Relaxed structures: Fm-3m Al(100) on Fm-3m BaTe(100)

16 cells of Al(100) on 5 of BaTe(100), with [01-1] along [01-3]; the film is strained by −1.3% and −1.3% in the plane and +1.6% along its normal. The learned potential PET-MAD placed the film on the substrate, for up to three pairs of terminations. DFT then relaxed up to 6 Å on each side of the interface, with the rest of the substrate held and the rest of the film rigid, and the same atoms of each slab alone.

The interface (Al96Ba30Te30), relaxed in r2SCAN+rVV10:
156
Lattice="4.9642 9.9285 0 -9.9285 4.9642 0 0 0 44.8" pbc="T T F"
Ba -2.476 2.485 7.032
Te -9.924 4.969 6.952
Te -4.959 4.969 6.952
Te 0.005 4.969 6.952
Ba -7.44 7.449 7.032
Ba -2.476 7.449 7.032
Ba 2.488 7.449 7.032
Te -4.959 9.933 6.952
Te 0.005 9.933 6.952
Ba -2.476 12.414 7.032
Ba -9.922 4.97 10.433
Ba -4.958 4.97 10.433
Ba 0.006 4.97 10.433
Ba -4.958 9.934 10.433
Ba 0.007 9.934 10.433
Te -2.478 2.489 10.454
Te -7.443 7.453 10.454
Te -2.478 7.453 10.454
Te 2.486 7.453 10.454
Te -2.478 12.417 10.454
Te 0 0 13.955
Ba -2.482 2.482 13.955
Te -4.964 4.964 13.955
Te 0 4.964 13.955
Ba -7.446 7.446 13.955
Ba -2.482 7.446 13.955
Ba 2.482 7.446 13.955
Te -4.964 9.928 13.955
Te 0 9.928 13.955
Ba -2.482 12.411 13.955
Ba 0 0 17.465
Te -2.482 2.482 17.465
Ba -4.964 4.964 17.465
Ba 0 4.964 17.465
Te -7.446 7.446 17.465
Te -2.482 7.446 17.465
Te 2.482 7.446 17.465
Ba -4.964 9.928 17.465
Ba 0 9.928 17.465
Te -2.482 12.411 17.465
Ba -2.483 2.487 20.912
Te -4.967 4.982 20.958
Te 0.01 4.971 20.957
Ba -7.447 7.446 20.971
Ba -2.478 7.452 20.971
Ba 2.475 7.451 20.971
Te -4.966 9.934 21.029
Te -0.014 9.933 20.955
Ba -2.484 12.422 20.972
Te -4.964 14.886 20.955
Te -2.483 2.49 24.3
Ba -4.897 4.943 24.448
Ba -0.03 4.905 24.447
Ba 0.025 10.008 24.441
Ba 4.892 9.961 24.442
Te -7.454 7.39 24.48
Te -2.42 7.454 24.481
Te 2.413 7.463 24.48
Te -2.479 12.486 24.482
Ba -4.968 9.943 24.579
Al -8.017 6.888 27.355
Al -1.877 6.918 27.359
Al 1.882 8.063 27.37
Al -1.908 13.057 27.372
Al -0.583 3.093 27.681
Al -3.047 4.422 27.679
Al -4.41 8.093 27.701
Al -6.841 9.419 27.7
Al -3.086 10.522 27.695
Al 3.052 10.557 27.676
Al -5.514 11.85 27.694
Al 0.588 11.887 27.674
Al -5.593 5.574 27.773
Al 0.566 5.638 27.772
Al -0.565 9.342 27.774
Al -4.331 14.372 27.774
Al 0.014 1.298 29.695
Al -2.481 2.525 29.651
Al 1.246 3.747 29.669
Al -4.974 3.754 29.694
Al -7.444 5.008 29.684
Al -1.253 5.02 29.695
Al -3.701 6.252 29.667
Al 2.484 6.278 29.656
Al -6.233 7.49 29.658
Al 0.001 7.49 29.684
Al -2.48 8.703 29.659
Al 3.705 8.729 29.667
Al -4.963 9.973 29.719
Al 1.256 9.96 29.694
Al -1.242 11.234 29.666
Al -3.694 12.454 29.657
Al -8.068 6.862 31.735
Al -1.852 6.867 31.735
Al -4.348 8.107 31.75
Al 1.855 8.114 31.735
Al -3.097 10.587 31.749
Al -5.578 11.838 31.749
Al -1.857 13.084 31.735
Al -0.625 3.161 31.751
Al -3.115 4.381 31.751
Al -5.577 5.639 31.754
Al 0.633 5.623 31.754
Al -6.828 9.358 31.75
Al -0.629 9.358 31.754
Al 3.119 10.599 31.75
Al 0.628 11.82 31.75
Al -4.348 14.306 31.755
Al 0.002 1.285 33.794
Al -2.48 2.526 33.794
Al -4.963 3.767 33.794
Al 1.243 3.767 33.794
Al -7.445 5.008 33.794
Al -1.239 5.008 33.794
Al -3.721 6.249 33.794
Al 2.484 6.249 33.794
Al -6.204 7.49 33.794
Al 0.002 7.49 33.794
Al -2.48 8.731 33.794
Al 3.725 8.731 33.794
Al -4.963 9.972 33.794
Al 1.243 9.972 33.794
Al -1.239 11.213 33.794
Al -3.721 12.454 33.794
Al -0.62 3.147 35.831
Al -3.102 4.388 35.831
Al -5.584 5.629 35.831
Al 0.622 5.629 35.831
Al -8.066 6.87 35.831
Al -1.861 6.87 35.831
Al -4.343 8.111 35.831
Al 1.863 8.111 35.831
Al -6.825 9.352 35.831
Al -0.62 9.352 35.831
Al -3.102 10.593 35.831
Al 3.104 10.593 35.831
Al -5.584 11.834 35.831
Al 0.622 11.834 35.831
Al -1.861 13.075 35.831
Al -4.343 14.316 35.831
Al 0.003 1.284 37.881
Al -2.48 2.525 37.881
Al -4.962 3.766 37.881
Al 1.244 3.766 37.881
Al -7.444 5.007 37.881
Al -1.238 5.007 37.881
Al -3.721 6.248 37.881
Al 2.485 6.248 37.881
Al -6.203 7.489 37.881
Al 0.003 7.489 37.881
Al -2.48 8.73 37.881
Al 3.726 8.73 37.881
Al -4.962 9.971 37.881
Al 1.244 9.971 37.881
Al -1.238 11.212 37.881
Al -3.721 12.453 37.881

The strained slab of Fm-3m Al(100) alone (Al96), relaxed in r2SCAN+rVV10:
96
Lattice="4.9642 9.9285 0 -9.9285 4.9642 0 0 0 24" pbc="T T F"
Al -0.619 3.152 6.865
Al -3.101 4.393 6.865
Al -5.583 5.634 6.865
Al 0.622 5.634 6.865
Al -8.066 6.875 6.865
Al -1.86 6.875 6.865
Al -4.342 8.116 6.865
Al 1.863 8.116 6.865
Al -6.824 9.357 6.865
Al -0.619 9.357 6.865
Al -3.101 10.598 6.865
Al 3.104 10.598 6.865
Al -5.583 11.839 6.865
Al 0.622 11.839 6.865
Al -1.86 13.081 6.865
Al -4.342 14.322 6.865
Al 0.001 1.29 8.894
Al -2.481 2.531 8.894
Al -4.963 3.772 8.894
Al 1.242 3.772 8.894
Al -7.445 5.013 8.894
Al -1.24 5.013 8.894
Al -3.722 6.255 8.894
Al 2.483 6.255 8.894
Al -6.204 7.496 8.894
Al 0.001 7.496 8.894
Al -2.481 8.737 8.894
Al 3.724 8.737 8.894
Al -4.963 9.978 8.894
Al 1.242 9.978 8.894
Al -1.24 11.219 8.894
Al -3.722 12.46 8.894
Al -0.62 3.152 10.972
Al -3.102 4.393 10.972
Al -5.584 5.634 10.972
Al 0.622 5.634 10.972
Al -8.066 6.875 10.972
Al -1.861 6.875 10.972
Al -4.343 8.116 10.972
Al 1.863 8.116 10.972
Al -6.825 9.357 10.972
Al -0.619 9.357 10.972
Al -3.102 10.598 10.972
Al 3.104 10.598 10.972
Al -5.584 11.839 10.972
Al 0.622 11.839 10.972
Al -1.861 13.081 10.972
Al -4.343 14.322 10.972
Al 0.001 1.29 13.017
Al -2.481 2.531 13.017
Al -4.964 3.772 13.017
Al 1.242 3.772 13.017
Al -7.446 5.013 13.017
Al -1.24 5.013 13.017
Al -3.723 6.254 13.017
Al 2.483 6.254 13.017
Al -6.205 7.495 13.017
Al 0.001 7.495 13.017
Al -2.481 8.736 13.017
Al 3.724 8.736 13.017
Al -4.964 9.977 13.017
Al 1.242 9.977 13.017
Al -1.24 11.219 13.017
Al -3.723 12.459 13.017
Al -0.621 3.152 15.054
Al -3.103 4.393 15.054
Al -5.585 5.634 15.054
Al 0.62 5.634 15.054
Al -8.067 6.875 15.054
Al -1.862 6.875 15.054
Al -4.344 8.116 15.054
Al 1.862 8.116 15.054
Al -6.826 9.357 15.054
Al -0.621 9.357 15.054
Al -3.103 10.598 15.054
Al 3.103 10.598 15.054
Al -5.585 11.839 15.054
Al 0.62 11.839 15.054
Al -1.862 13.081 15.054
Al -4.344 14.322 15.054
Al 0.001 1.289 17.104
Al -2.481 2.53 17.104
Al -4.963 3.771 17.104
Al 1.242 3.771 17.104
Al -7.445 5.012 17.104
Al -1.24 5.012 17.104
Al -3.722 6.253 17.104
Al 2.483 6.253 17.104
Al -6.204 7.494 17.104
Al 0.001 7.494 17.104
Al -2.481 8.735 17.104
Al 3.725 8.735 17.104
Al -4.963 9.976 17.104
Al 1.242 9.976 17.104
Al -1.24 11.217 17.104
Al -3.722 12.458 17.104
